Relaxed crystal structures

NiCr2S4 (C2/m), relaxed in r2SCAN:
{"group": "C2/m", "cell": {"a": 12.469, "b": 3.445, "c": 5.897, "beta": 117}, "sites": [["Ni", "2a", 0, 0, 0], ["Cr", "4i", 0.262, 0, 0.2818], ["S", "4i", 0.1208, 0, 0.4475], ["S", "4i", 0.3656, 0, 0.0214]]}

ScCrS3 (P6322), relaxed in r2SCAN:
{"group": "P6_322", "cell": {"a": 6.194, "c": 5.765}, "sites": [["Cr", "2b", 0, 0, 0.25], ["Sc", "2c", "1/3", "2/3", 0.25], ["S", "6g", 0.3111, 0, 0]]}

MgCrS2 (C2/c), relaxed in r2SCAN:
{"group": "C2/c", "cell": {"a": 6.206, "b": 3.717, "c": 12.229, "beta": 101.33}, "sites": [["Cr", "4c", 0.25, 0.25, 0], ["Mg", "4e", 0, 0.2005, 0.25], ["S", "8f", 0.3861, 0.8155, 0.8757]]}

AuCrS2 (P63/mmc), relaxed in r2SCAN:
{"group": "P6_3/mmc", "cell": {"a": 3.538, "c": 14.229}, "sites": [["Cr", "2a", 0, 0, 0], ["Au", "2c", "1/3", "2/3", 0.25], ["S", "4f", "1/3", "2/3", 0.0885]]}

AuCrS2 (P63/mmc), relaxed in HSE06:
{"group": "P6_3/mmc", "cell": {"a": 3.558, "c": 14.186}, "sites": [["Cr", "2a", 0, 0, 0], ["Au", "2c", "1/3", "2/3", 0.25], ["S", "4f", "1/3", "2/3", 0.0878]]}

InCrS2 (P63/mmc), relaxed in r2SCAN:
{"group": "P6_3/mmc", "cell": {"a": 3.56, "c": 14.507}, "sites": [["Cr", "2a", 0, 0, 0], ["In", "2d", "1/3", "2/3", 0.75], ["S", "4f", "1/3", "2/3", 0.0896]]}

AgCrS2 (P63mc), relaxed in r2SCAN:
{"group": "P6_3mc", "cell": {"a": 3.526, "c": 13.649}, "sites": [["Cr", "2b", "1/3", "2/3", 0], ["Ag", "2a", 0, 0, 0.2313], ["S", "2a", 0, 0, 0.4083], ["S", "2b", "1/3", "2/3", 0.5995]]}

LiCrS2 (P63mc), relaxed in r2SCAN:
{"group": "P6_3mc", "cell": {"a": 3.489, "c": 11.977}, "sites": [["Cr", "2b", "1/3", "2/3", 0], ["Li", "2b", "1/3", "2/3", 0.2517], ["S", "2a", 0, 0, 0.3882], ["S", "2b", "1/3", "2/3", 0.6121]]}
